Relaxed structures from a DFT study of Hf(NEt2)4 adsorbed on Ru(0001), with a quarter layer of O in hcp hollows (2×2)

They can include metastable forms and reference structures, such as a clean host or a free molecule. Learned potentials proposed many of the starting structures, and made any amorphous part.

A slab (C16H40HfN4O7Ru112), relaxed in r2SCAN+rVV10 with the first 56 atoms held:
180
Lattice="14.2712 0 0 -7.1356 12.3592 0 0 0 31" pbc="T T F"
Ru 4.077 0.589 5
Ru 11.213 0.589 5
Ru -0.51 1.471 5
Ru 6.626 1.471 5
Ru 2.039 2.354 5
Ru 9.174 2.354 5
Ru 4.587 3.237 5
Ru 11.723 3.237 5
Ru 0 4.12 5
Ru 7.136 4.12 5
Ru 2.548 5.003 5
Ru 9.684 5.003 5
Ru -2.039 5.885 5
Ru 5.097 5.885 5
Ru 0.51 6.768 5
Ru 7.645 6.768 5
Ru -4.077 7.651 5
Ru 3.058 7.651 5
Ru -1.529 8.534 5
Ru 5.607 8.534 5
Ru 1.019 9.416 5
Ru 8.155 9.416 5
Ru -3.568 10.299 5
Ru 3.568 10.299 5
Ru -1.019 11.182 5
Ru 6.116 11.182 5
Ru -5.606 12.065 5
Ru 1.529 12.065 5
Ru 5.606 0.294 7.126
Ru 12.742 0.294 7.126
Ru 1.019 1.177 7.126
Ru 8.155 1.177 7.126
Ru 3.568 2.06 7.126
Ru 10.703 2.06 7.126
Ru -1.019 2.943 7.126
Ru 6.116 2.943 7.126
Ru 1.529 3.825 7.126
Ru 8.665 3.825 7.126
Ru 4.077 4.708 7.126
Ru 11.213 4.708 7.126
Ru -0.51 5.591 7.126
Ru 6.626 5.591 7.126
Ru 2.039 6.474 7.126
Ru 9.174 6.474 7.126
Ru -2.549 7.357 7.126
Ru 4.587 7.357 7.126
Ru 0 8.239 7.126
Ru 7.136 8.239 7.126
Ru -4.587 9.122 7.126
Ru 2.548 9.122 7.126
Ru -2.039 10.005 7.126
Ru 5.097 10.005 7.126
Ru 0.51 10.888 7.126
Ru 7.645 10.888 7.126
Ru -4.077 11.771 7.126
Ru 3.058 11.771 7.126
Ru 4.075 0.587 9.219
Ru 9.173 2.349 9.219
Ru 0.001 4.117 9.218
Ru 5.099 5.883 9.218
Ru -4.079 7.647 9.219
Ru 1.018 9.415 9.218
Ru 6.117 11.18 9.223
Ru 11.232 0.613 9.271
Ru 6.635 1.441 9.279
Ru -0.541 1.475 9.269
Ru 2.058 2.373 9.274
Ru 4.558 3.241 9.279
Ru 11.73 3.209 9.28
Ru 7.153 4.139 9.278
Ru 2.558 4.972 9.277
Ru 9.655 5.006 9.279
Ru -2.021 5.905 9.275
Ru 7.655 6.736 9.274
Ru 0.479 6.773 9.275
Ru 3.074 7.668 9.28
Ru -1.521 8.503 9.275
Ru 5.572 8.537 9.265
Ru 8.174 9.437 9.268
Ru -3.595 10.303 9.282
Ru 3.577 10.27 9.268
Ru -1.002 11.203 9.278
Ru -5.595 12.028 9.27
Ru 1.5 12.07 9.277
Ru 1.009 1.177 11.282
Ru 6.114 2.94 11.274
Ru 11.211 4.708 11.274
Ru 2.035 6.469 11.272
Ru 7.138 8.241 11.281
Ru -2.039 10.001 11.274
Ru 3.062 11.757 11.286
Ru 5.702 0.273 11.376
Ru 12.71 0.378 11.364
Ru 8.093 1.115 11.369
Ru 10.795 2.047 11.371
Ru 3.546 2.142 11.368
Ru -1.085 2.881 11.365
Ru 1.625 3.814 11.365
Ru 8.635 3.911 11.375
Ru 4.016 4.637 11.373
Ru 6.714 5.564 11.369
Ru -0.54 5.678 11.369
Ru 9.121 6.399 11.367
Ru -2.453 7.336 11.371
Ru 4.552 7.437 11.364
Ru -0.061 8.169 11.369
Ru 2.641 9.093 11.368
Ru -4.611 9.209 11.37
Ru 5.044 9.94 11.354
Ru 7.735 10.868 11.365
Ru 0.471 10.97 11.367
Ru -4.131 11.699 11.37
O 4.076 0.579 12.512
O 9.181 2.353 12.511
O 0.004 4.126 12.501
O 5.089 5.888 12.506
O -4.071 7.644 12.503
O 1.015 9.412 12.503
O 6.118 11.187 12.621
H 0.713 1.45 13.111
H 7.412 8.338 13.117
H 3.056 11.295 13.127
H 5.861 8.727 13.959
H -5.986 12.306 14.005
H 11.107 0.158 14.074
C 0.765 0.959 14.191
C 6.917 8.545 14.193
H 2.812 9.086 14.188
C 3.344 11.63 14.228
H 8.794 0.592 14.344
H -0.928 2.92 14.302
H 2.788 1.633 14.438
H 6.453 6.46 14.423
H -4.827 8.955 14.387
H 11.083 2.082 14.617
N 13.73 0.905 14.717
H -4.376 11.323 14.73
H 1.259 11.272 14.716
H 1.584 2.859 14.848
N 7.518 9.681 14.752
N 4.106 10.604 14.819
C 2.015 12.048 14.842
C 1.817 1.795 14.906
H 8.115 6.861 14.873
C 7.082 7.208 14.905
Hf 6.1 11.24 14.901
C -1.077 2.198 15.119
H 4.203 8.548 15.104
C 3.439 9.332 15.059
C -5.382 9.457 15.195
C 11.725 2.166 15.497
C -4.644 10.717 15.598
H 2.144 12.254 15.907
H 1.877 1.5 15.956
H -0.498 2.588 15.968
H 11.455 3.093 16.004
H 6.779 7.311 15.951
H 8.891 8.753 16.038
H -3.713 10.451 16.102
H 11.507 1.337 16.176
C 2.595 9.235 16.331
H 1.71 9.866 16.29
H -5.24 11.322 16.287
H 2.263 8.202 16.46
H 5.593 9.389 16.875
N 6.29 11.349 16.949
H -0.095 0.89 17.221
H 3.178 9.52 17.207
C 5.911 10.12 17.633
C 13.911 0.03 17.836
H 7.925 9.359 17.884
H 5.025 10.281 18.265
H -6.566 12.074 18.336
H 11.964 0.766 18.45
C 7.016 9.483 18.473
H 6.7 8.502 18.833
C 12.911 0.468 18.905
H 7.259 10.092 19.346
H 13.306 1.318 19.465
H 5.567 12.03 19.621

A slab (C16H40HfN4O7Ru112), relaxed in r2SCAN+rVV10 with the first 56 atoms held:
180
Lattice="14.2712 0 0 -7.1356 12.3592 0 0 0 31" pbc="T T F"
Ru 4.077 0.589 5
Ru 11.213 0.589 5
Ru -0.51 1.471 5
Ru 6.626 1.471 5
Ru 2.039 2.354 5
Ru 9.174 2.354 5
Ru 4.587 3.237 5
Ru 11.723 3.237 5
Ru 0 4.12 5
Ru 7.136 4.12 5
Ru 2.548 5.003 5
Ru 9.684 5.003 5
Ru -2.039 5.885 5
Ru 5.097 5.885 5
Ru 0.51 6.768 5
Ru 7.645 6.768 5
Ru -4.077 7.651 5
Ru 3.058 7.651 5
Ru -1.529 8.534 5
Ru 5.607 8.534 5
Ru 1.019 9.416 5
Ru 8.155 9.416 5
Ru -3.568 10.299 5
Ru 3.568 10.299 5
Ru -1.019 11.182 5
Ru 6.116 11.182 5
Ru -5.606 12.065 5
Ru 1.529 12.065 5
Ru 5.606 0.294 7.126
Ru 12.742 0.294 7.126
Ru 1.019 1.177 7.126
Ru 8.155 1.177 7.126
Ru 3.568 2.06 7.126
Ru 10.703 2.06 7.126
Ru -1.019 2.943 7.126
Ru 6.116 2.943 7.126
Ru 1.529 3.825 7.126
Ru 8.665 3.825 7.126
Ru 4.077 4.708 7.126
Ru 11.213 4.708 7.126
Ru -0.51 5.591 7.126
Ru 6.626 5.591 7.126
Ru 2.039 6.474 7.126
Ru 9.174 6.474 7.126
Ru -2.549 7.357 7.126
Ru 4.587 7.357 7.126
Ru 0 8.239 7.126
Ru 7.136 8.239 7.126
Ru -4.587 9.122 7.126
Ru 2.548 9.122 7.126
Ru -2.039 10.005 7.126
Ru 5.097 10.005 7.126
Ru 0.51 10.888 7.126
Ru 7.645 10.888 7.126
Ru -4.077 11.771 7.126
Ru 3.058 11.771 7.126
Ru 4.077 0.586 9.225
Ru 9.17 2.35 9.218
Ru 0.001 4.115 9.217
Ru 5.097 5.881 9.219
Ru -4.077 7.651 9.22
Ru 1.019 9.414 9.218
Ru 6.117 11.18 9.22
Ru 11.231 0.607 9.275
Ru 6.631 1.439 9.278
Ru -0.537 1.473 9.272
Ru 2.059 2.373 9.27
Ru 4.559 3.239 9.275
Ru 11.73 3.209 9.273
Ru 7.149 4.137 9.279
Ru 2.558 4.974 9.279
Ru 9.655 5.007 9.276
Ru -2.023 5.905 9.275
Ru 7.653 6.737 9.277
Ru 0.481 6.774 9.276
Ru 3.077 7.67 9.274
Ru -1.518 8.502 9.27
Ru 5.577 8.539 9.276
Ru 8.168 9.434 9.277
Ru -3.598 10.308 9.267
Ru 3.578 10.269 9.275
Ru -1 11.206 9.272
Ru -5.598 12.035 9.265
Ru 1.5 12.069 9.282
Ru 1.024 1.193 11.292
Ru 6.118 2.927 11.305
Ru 11.211 4.706 11.27
Ru 2.038 6.473 11.272
Ru 7.131 8.236 11.273
Ru -2.046 9.998 11.279
Ru 3.058 11.766 11.273
Ru 5.684 0.267 11.383
Ru 12.707 0.368 11.363
Ru 8.1 1.099 11.369
Ru 10.805 2.039 11.363
Ru 3.544 2.126 11.37
Ru -1.088 2.879 11.357
Ru 1.63 3.814 11.364
Ru 8.641 3.917 11.361
Ru 4.019 4.642 11.364
Ru 6.715 5.58 11.369
Ru -0.542 5.681 11.363
Ru 9.112 6.402 11.37
Ru -2.454 7.327 11.363
Ru 4.557 7.44 11.372
Ru -0.049 8.167 11.364
Ru 2.649 9.103 11.369
Ru -4.623 9.206 11.368
Ru 5.042 9.936 11.374
Ru 7.736 10.871 11.362
Ru 0.482 10.97 11.368
Ru -4.125 11.72 11.357
O 9.188 2.365 12.478
O -0.01 4.123 12.485
O 5.086 5.878 12.509
O -4.074 7.646 12.497
O 1.034 9.414 12.498
O 6.13 11.178 12.512
O 4.072 0.575 12.675
H 1.046 1.706 13.127
H -2.265 9.873 13.139
H 6.347 2.687 13.227
H -5.082 10.059 13.698
H 1.177 0.094 13.911
H 4.757 3.04 13.967
H 13.237 0.968 14.225
C 1.104 1.15 14.183
H 2.822 4.228 14.242
H 8.134 0.216 14.259
C 5.779 2.783 14.27
C -2.338 9.862 14.332
H 1.075 4.136 14.44
H 6.255 4.872 14.374
H -2.544 8.8 14.497
H -0.199 9.599 14.457
H -0.714 11.274 14.505
H 8.619 1.876 14.563
C -4.713 10.164 14.747
N -3.366 10.71 14.748
C -0.245 1.421 14.828
C -0.973 10.264 14.839
N 5.782 1.541 14.946
N 2.26 1.561 14.875
H -0.455 2.488 14.912
H -4.437 8.011 14.896
Hf 4.008 0.434 14.971
C 8.245 0.973 15.041
C 6.426 3.971 14.963
C 2.023 4.08 14.974
H 7.501 3.838 15.085
H -5.376 10.906 15.211
C -4.907 8.824 15.447
H 8.296 8.604 15.499
H 9.005 0.622 15.744
C 2.19 2.757 15.711
H 2.061 4.907 15.687
H -0.274 0.977 15.826
C 6.938 1.215 15.779
H -0.97 10.244 15.931
H 5.977 4.112 15.95
H 6.668 0.323 16.348
H 3.122 2.8 16.283
H 7.098 2.006 16.524
H 1.393 2.648 16.459
H -4.509 8.842 16.464
N 4.051 0.342 17.047
H -3.955 10.82 17.124
H 5.015 2.163 17.292
H 1.339 0.137 17.473
C -3.818 11.676 17.784
C 4.509 1.422 17.915
C -5.183 12.13 18.3
H 3.655 1.948 18.37
H 6.283 0.399 18.641
H -3.219 11.305 18.627
H -5.707 11.3 18.778
H 2.038 0.573 19.035
C 5.458 0.995 19.035
H 5.876 1.879 19.522
H 4.952 0.409 19.803

A slab (C16H40HfN4O7Ru112), relaxed in r2SCAN+rVV10 with the first 56 atoms held:
180
Lattice="14.2712 0 0 -7.1356 12.3592 0 0 0 31" pbc="T T F"
Ru 4.077 0.589 5
Ru 11.213 0.589 5
Ru -0.51 1.471 5
Ru 6.626 1.471 5
Ru 2.039 2.354 5
Ru 9.174 2.354 5
Ru 4.587 3.237 5
Ru 11.723 3.237 5
Ru 0 4.12 5
Ru 7.136 4.12 5
Ru 2.548 5.003 5
Ru 9.684 5.003 5
Ru -2.039 5.885 5
Ru 5.097 5.885 5
Ru 0.51 6.768 5
Ru 7.645 6.768 5
Ru -4.077 7.651 5
Ru 3.058 7.651 5
Ru -1.529 8.534 5
Ru 5.607 8.534 5
Ru 1.019 9.416 5
Ru 8.155 9.416 5
Ru -3.568 10.299 5
Ru 3.568 10.299 5
Ru -1.019 11.182 5
Ru 6.116 11.182 5
Ru -5.606 12.065 5
Ru 1.529 12.065 5
Ru 5.606 0.294 7.126
Ru 12.742 0.294 7.126
Ru 1.019 1.177 7.126
Ru 8.155 1.177 7.126
Ru 3.568 2.06 7.126
Ru 10.703 2.06 7.126
Ru -1.019 2.943 7.126
Ru 6.116 2.943 7.126
Ru 1.529 3.825 7.126
Ru 8.665 3.825 7.126
Ru 4.077 4.708 7.126
Ru 11.213 4.708 7.126
Ru -0.51 5.591 7.126
Ru 6.626 5.591 7.126
Ru 2.039 6.474 7.126
Ru 9.174 6.474 7.126
Ru -2.549 7.357 7.126
Ru 4.587 7.357 7.126
Ru 0 8.239 7.126
Ru 7.136 8.239 7.126
Ru -4.587 9.122 7.126
Ru 2.548 9.122 7.126
Ru -2.039 10.005 7.126
Ru 5.097 10.005 7.126
Ru 0.51 10.888 7.126
Ru 7.645 10.888 7.126
Ru -4.077 11.771 7.126
Ru 3.058 11.771 7.126
Ru 4.076 0.585 9.215
Ru 9.175 2.352 9.217
Ru -0.001 4.117 9.217
Ru 5.098 5.88 9.218
Ru -4.077 7.649 9.219
Ru 1.019 9.413 9.214
Ru 6.114 11.179 9.218
Ru 11.233 0.608 9.275
Ru 6.635 1.443 9.279
Ru -0.539 1.476 9.278
Ru 2.054 2.376 9.275
Ru 4.559 3.244 9.278
Ru 11.734 3.208 9.276
Ru 7.151 4.139 9.28
Ru 2.557 4.973 9.277
Ru 9.655 5.008 9.277
Ru -2.022 5.905 9.278
Ru 7.653 6.737 9.277
Ru 0.479 6.77 9.276
Ru 3.077 7.67 9.276
Ru -1.523 8.505 9.279
Ru 5.577 8.539 9.278
Ru 8.173 9.436 9.278
Ru -3.597 10.301 9.281
Ru 3.58 10.268 9.275
Ru -1.002 11.2 9.277
Ru -5.6 12.034 9.276
Ru 1.5 12.069 9.278
Ru 1.017 1.176 11.271
Ru 6.115 2.941 11.305
Ru 11.212 4.706 11.273
Ru 2.036 6.472 11.271
Ru 7.133 8.237 11.273
Ru -2.045 10.009 11.305
Ru 3.055 11.768 11.295
Ru 5.7 0.272 11.354
Ru 12.72 0.376 11.368
Ru 8.094 1.105 11.362
Ru 10.802 2.047 11.362
Ru 3.525 2.145 11.355
Ru -1.077 2.874 11.373
Ru 1.619 3.807 11.374
Ru 8.642 3.913 11.362
Ru 4.015 4.647 11.369
Ru 6.718 5.582 11.371
Ru -0.54 5.673 11.373
Ru 9.114 6.405 11.373
Ru -2.461 7.331 11.372
Ru 4.558 7.44 11.374
Ru -0.055 8.16 11.358
Ru 2.646 9.093 11.361
Ru -4.627 9.199 11.371
Ru 5.045 9.934 11.371
Ru 7.734 10.869 11.376
Ru 0.483 10.972 11.353
Ru -4.149 11.703 11.362
O 4.078 0.59 12.481
O 9.173 2.344 12.486
O -0.001 4.117 12.51
O 5.1 5.885 12.511
O -4.081 7.648 12.511
O 1.025 9.408 12.488
O 6.11 11.181 12.516
H 2.76 11.89 13.249
H 6.288 2.987 13.304
H -2.2 10.253 13.315
H 5.272 1.664 13.948
H -0.547 9.982 13.922
H 11.518 1.098 14.221
H 4.118 3.752 14.24
C 5.869 2.51 14.289
H -1.823 7.983 14.269
C -1.566 10.116 14.287
H 9.154 3.691 14.409
H 7.673 4.642 14.394
H -4.283 10.744 14.422
H 3.769 11.054 14.444
C 2.987 11.815 14.388
H 2.991 0.138 14.487
H 1.612 9.378 14.579
H 9.89 1.578 14.7
C 10.653 0.806 14.822
C 4.96 3.562 14.91
C -2.05 8.823 14.929
C 8.374 4.111 15.044
N 6.944 2.026 15.09
H 5.464 4.512 15.082
H -3.125 8.818 15.11
N -1.625 11.296 15.085
N 1.803 11.43 15.077
C -4.135 11.593 15.094
C 1.714 10.016 15.464
Hf 7.189 0.038 15.591
H 8.827 4.848 15.711
H 3.782 9.397 15.725
H -4.985 11.622 15.78
H 10.949 0.758 15.873
C 7.678 3.032 15.863
H 4.565 3.192 15.861
H -1.534 8.667 15.881
C -2.838 11.473 15.886
H 0.774 9.885 16.03
C 2.875 9.512 16.318
H 4.423 0.022 16.485
H 8.425 2.503 16.469
H 7 3.512 16.583
H -2.928 10.65 16.61
H 2.633 8.53 16.729
H 3.095 10.191 17.144
H 5.748 1.693 17.496
N 7.1 0.122 17.618
H 1.36 10.987 17.955
C 6.173 1.044 18.269
H -0.909 10.005 18.418
C 0.612 11.542 18.523
H 5.321 0.501 18.706
H 7.686 2.436 18.954
C -0.345 10.55 19.18
C 6.807 1.921 19.345
H 1.172 12.078 19.3
H 6.09 2.672 19.684
H 0.208 9.828 19.784
H -1.062 11.048 19.835
H 7.111 1.341 20.217

The free adsorbate (C16H40HfN4), relaxed in r2SCAN+rVV10:
61
C16H40HfN4
Hf 0.124 -0.006 -0.253
C 1.248 -1.948 3.103
C 0.106 -1.35 2.286
N 0.357 -0.011 1.761
C 0.713 0.995 2.743
C -0.382 1.278 3.767
H 2.184 -1.918 2.543
H 1.394 -1.408 4.04
H 1.028 -2.988 3.353
H -0.079 -2.016 1.426
H -0.821 -1.385 2.88
H 1.636 0.715 3.273
H 0.951 1.914 2.2
H -1.305 1.58 3.268
H -0.601 0.397 4.374
H -0.078 2.077 4.445
C 3.508 -0.64 0.16
C 2.741 -1.762 -0.525
N 1.476 -1.303 -1.079
C 1.041 -2.078 -2.233
C 0.557 -3.486 -1.895
H 4.432 -1.014 0.605
H 2.911 -0.189 0.957
H 3.761 0.142 -0.559
H 3.359 -2.166 -1.341
H 2.603 -2.594 0.184
H 1.863 -2.138 -2.964
H 0.228 -1.542 -2.739
H -0.298 -3.432 -1.217
H 1.343 -4.068 -1.411
H 0.248 -4.022 -2.796
C -3.446 -0.611 1.077
C -2.693 -1.438 0.038
N -1.747 -0.667 -0.759
C -2.199 -0.377 -2.113
C -3.461 0.477 -2.212
H -2.737 -0.141 1.764
H -4.029 0.183 0.607
H -4.124 -1.238 1.663
H -3.41 -1.938 -0.628
H -2.168 -2.247 0.561
H -2.361 -1.317 -2.668
H -1.39 0.148 -2.642
H -3.32 1.437 -1.712
H -3.712 0.666 -3.258
H -4.315 -0.024 -1.752
C -1.383 2.837 0.191
C -0.456 2.943 -1.009
N 0.476 1.828 -1.1
C 1.548 2.09 -2.056
C 2.638 3.013 -1.517
H -1.933 1.89 0.193
H -2.123 3.639 0.18
H -0.822 2.907 1.125
H -1.058 3.012 -1.933
H 0.092 3.893 -0.94
H 1.127 2.523 -2.978
H 2.002 1.136 -2.34
H 3.415 3.176 -2.269
H 3.101 2.572 -0.633
H 2.241 3.99 -1.236

A slab (C16H40HfN4O7Ru112), relaxed in rev-vdW-DF2 with the first 56 atoms held:
180
Lattice="14.3468 0 0 -7.1734 12.4247 0 0 0 31.1643" pbc="T T F"
Ru 4.099 0.592 5.027
Ru 11.272 0.592 5.027
Ru -0.513 1.479 5.027
Ru 6.661 1.479 5.027
Ru 2.05 2.366 5.027
Ru 9.223 2.366 5.027
Ru 4.611 3.254 5.027
Ru 11.785 3.254 5.027
Ru 0 4.142 5.027
Ru 7.174 4.142 5.027
Ru 2.562 5.029 5.027
Ru 9.735 5.029 5.027
Ru -2.05 5.916 5.027
Ru 5.124 5.916 5.027
Ru 0.513 6.804 5.027
Ru 7.686 6.804 5.027
Ru -4.099 7.692 5.027
Ru 3.074 7.692 5.027
Ru -1.537 8.579 5.027
Ru 5.637 8.579 5.027
Ru 1.024 9.466 5.027
Ru 8.198 9.466 5.027
Ru -3.587 10.354 5.027
Ru 3.587 10.354 5.027
Ru -1.024 11.241 5.027
Ru 6.148 11.241 5.027
Ru -5.636 12.129 5.027
Ru 1.537 12.129 5.027
Ru 5.636 0.296 7.164
Ru 12.809 0.296 7.164
Ru 1.024 1.183 7.164
Ru 8.198 1.183 7.164
Ru 3.587 2.071 7.164
Ru 10.76 2.071 7.164
Ru -1.024 2.959 7.164
Ru 6.148 2.959 7.164
Ru 1.537 3.845 7.164
Ru 8.711 3.845 7.164
Ru 4.099 4.733 7.164
Ru 11.272 4.733 7.164
Ru -0.513 5.621 7.164
Ru 6.661 5.621 7.164
Ru 2.05 6.508 7.164
Ru 9.223 6.508 7.164
Ru -2.562 7.396 7.164
Ru 4.611 7.396 7.164
Ru 0 8.283 7.164
Ru 7.174 8.283 7.164
Ru -4.611 9.17 7.164
Ru 2.561 9.17 7.164
Ru -2.05 10.058 7.164
Ru 5.124 10.058 7.164
Ru 0.513 10.946 7.164
Ru 7.686 10.946 7.164
Ru -4.099 11.833 7.164
Ru 3.074 11.833 7.164
Ru 4.097 0.59 9.269
Ru 11.291 0.615 9.318
Ru -0.542 1.483 9.317
Ru 6.669 1.452 9.325
Ru 2.068 2.386 9.321
Ru 9.222 2.362 9.27
Ru 11.792 3.228 9.326
Ru 4.584 3.257 9.325
Ru 0.001 4.139 9.268
Ru 7.19 4.16 9.325
Ru 2.57 5.001 9.323
Ru 9.708 5.033 9.326
Ru -2.032 5.936 9.322
Ru 5.126 5.915 9.268
Ru 0.484 6.809 9.322
Ru 7.695 6.774 9.32
Ru -4.1 7.689 9.27
Ru 3.09 7.709 9.327
Ru -1.529 8.551 9.322
Ru 5.604 8.583 9.313
Ru 1.024 9.465 9.269
Ru 8.216 9.487 9.315
Ru 3.595 10.326 9.316
Ru -3.613 10.358 9.329
Ru 6.149 11.24 9.272
Ru -1.008 11.261 9.325
Ru -5.626 12.095 9.317
Ru 1.51 12.133 9.323
Ru 1.017 1.184 11.343
Ru 6.147 2.956 11.336
Ru 11.271 4.733 11.335
Ru 2.046 6.505 11.334
Ru 7.175 8.284 11.342
Ru -2.05 10.055 11.336
Ru 3.079 11.82 11.349
Ru 5.728 0.276 11.435
Ru 12.781 0.373 11.425
Ru 8.138 1.123 11.426
Ru 10.85 2.059 11.428
Ru 3.565 2.152 11.426
Ru -1.088 2.899 11.422
Ru 1.63 3.836 11.424
Ru 8.682 3.93 11.434
Ru 4.04 4.665 11.431
Ru 6.748 5.595 11.426
Ru -0.543 5.706 11.429
Ru 9.172 6.436 11.425
Ru -2.469 7.377 11.431
Ru 4.577 7.476 11.424
Ru -0.058 8.216 11.43
Ru 2.653 9.143 11.428
Ru -4.635 9.256 11.428
Ru 5.077 10.002 11.414
Ru 7.767 10.928 11.426
Ru 0.475 11.025 11.427
Ru -4.151 11.763 11.427
O 4.096 0.584 12.578
O 9.231 2.366 12.577
O 0.003 4.146 12.569
O 5.118 5.92 12.572
O -4.094 7.689 12.571
O 1.026 9.463 12.572
O 6.152 11.251 12.705
H 0.762 1.416 13.213
H 7.383 8.382 13.202
H 3.102 11.409 13.223
H 5.851 8.804 14.071
H -5.999 12.352 14.145
H 11.172 0.222 14.18
C 0.803 0.957 14.314
C 6.912 8.597 14.3
C 3.373 11.751 14.341
H 8.822 0.616 14.404
H -0.854 2.956 14.398
H 2.785 9.22 14.405
H 6.406 6.51 14.519
H -4.897 8.914 14.491
H 2.846 1.609 14.55
H 11.2 2.159 14.682
H -4.374 11.297 14.746
N -0.512 0.93 14.839
H 1.287 11.357 14.848
N 7.546 9.723 14.851
C 2.031 12.16 14.94
C 1.869 1.788 15.021
H 1.65 2.863 14.956
H 8.087 6.879 14.977
C 7.054 7.25 15.008
N 4.138 10.733 14.951
Hf 6.159 11.327 15.01
C -1.035 2.24 15.223
C 3.462 9.471 15.246
H 4.219 8.669 15.27
C -5.429 9.468 15.29
C 11.833 2.249 15.577
C -4.632 10.713 15.643
H 2.156 12.416 16.004
H 1.93 1.5 16.083
H -0.457 2.628 16.086
H 11.576 3.204 16.058
H 6.749 7.351 16.062
H -3.684 10.419 16.118
H 8.902 8.789 16.165
H 11.576 1.441 16.28
H -5.18 11.356 16.349
C 2.679 9.414 16.564
H 1.797 10.064 16.556
H 2.334 8.382 16.733
H 5.806 9.382 17.035
N 6.391 11.39 17.072
H -0.12 0.916 17.324
H 3.313 9.707 17.411
C 6.08 10.149 17.782
C 13.975 0.052 17.953
H 8.146 9.502 18.072
H 5.18 10.276 18.417
H 11.968 0.72 18.483
H -6.613 12.211 18.494
C 7.215 9.591 18.649
C 12.918 0.472 18.98
H 6.944 8.593 19.025
H 13.26 1.359 19.534
H 7.415 10.229 19.521
H 5.544 12.105 19.716
